Relaxed crystal structures

Na5BiS4 (Immm), relaxed in r2SCAN+rVV10:
{"group": "Immm", "cell": {"a": 4.208, "b": 7.579, "c": 15.132}, "sites": [["Na", "2a", 0, 0, 0], ["Na", "8l", 0, 0.2285, 0.3247], ["Bi", "2d", 0.5, 0, 0.5], ["S", "4h", 0, 0.256, 0.5], ["S", "4j", 0.5, 0, 0.3051]]}

Na2LaBiS4 (I-4m2), relaxed in r2SCAN+rVV10:
{"group": "I-4m2", "cell": {"a": 5.714, "c": 11.716}, "sites": [["Bi", "2a", 0, 0, 0], ["Na", "2b", 0, 0, 0.5], ["La", "2c", 0, 0.5, 0.25], ["Na", "2d", 0, 0.5, 0.75], ["S", "4e", 0, 0, 0.2398], ["S", "4f", 0, 0.5, 0.0035]]}

Na2LaBiS4 (C2), relaxed in r2SCAN+rVV10:
{"group": "C2", "cell": {"a": 8.122, "b": 8.152, "c": 7.124, "beta": 124.84}, "sites": [["Bi", "2a", 0, 0.014, 0], ["Na", "2a", 0, 0.4933, 0], ["La", "2b", 0, 0.2414, 0.5], ["Na", "2b", 0, 0.7434, 0.5], ["S", "4c", 0.2418, -0.0064, 0.483], ["S", "4c", 0.763, 0.2323, 0.0062]]}

Na2LaBiTe4 (C2), relaxed in r2SCAN+rVV10:
{"group": "C2", "cell": {"a": 9.028, "b": 9.131, "c": 7.912, "beta": 124.8}, "sites": [["Bi", "2a", 0, 0.01, 0], ["Na", "2a", 0, 0.4763, 0], ["La", "2b", 0, 0.2169, 0.5], ["Na", "2b", 0, 0.7221, 0.5], ["Te", "4c", 0.2423, -0.0292, 0.4825], ["Te", "4c", 0.7545, 0.2215, 0.0028]]}

Na2YBiS4 (C2), relaxed in r2SCAN+rVV10:
{"group": "C2", "cell": {"a": 7.9, "b": 7.903, "c": 6.97, "beta": 124.26}, "sites": [["Bi", "2a", 0, 0.008, 0], ["Na", "2a", 0, 0.4997, 0], ["Y", "2b", 0, 0.2478, 0.5], ["Na", "2b", 0, 0.7493, 0.5], ["S", "4c", 0.2438, -0.0009, 0.4863], ["S", "4c", 0.7665, 0.2459, 0.0265]]}

Na2LuBiS4 (I-4m2), relaxed in r2SCAN+rVV10:
{"group": "I-4m2", "cell": {"a": 5.536, "c": 11.462}, "sites": [["Bi", "2a", 0, 0, 0], ["Na", "2b", 0, 0, 0.5], ["Lu", "2c", 0, 0.5, 0.25], ["Na", "2d", 0, 0.5, 0.75], ["S", "4e", 0, 0, 0.2439], ["S", "4f", 0, 0.5, 0.0171]]}

Na2LuBiS4 (R-3m), relaxed in r2SCAN+rVV10:
{"group": "R-3m", "cell": {"a": 3.942, "c": 39.809}, "sites": [["Lu", "3a", 0, 0, 0], ["Bi", "3b", 0, 0, 0.5], ["Na", "6c", 0, 0, 0.2521], ["S", "6c", 0, 0, 0.1251], ["S", "6c", 0, 0, 0.37]]}

Na2LuBiS4 (P2/m), relaxed in r2SCAN+rVV10:
{"group": "P2/m", "cell": {"a": 6.896, "b": 3.945, "c": 6.966, "beta": 109.02}, "sites": [["Bi", "1a", 0, 0, 0], ["Lu", "1e", 0.5, 0.5, 0], ["Na", "1f", 0, 0.5, 0.5], ["Na", "1g", 0.5, 0, 0.5], ["S", "2m", 0.7332, 0, 0.2292], ["S", "2n", 0.2575, 0.5, 0.2368]]}
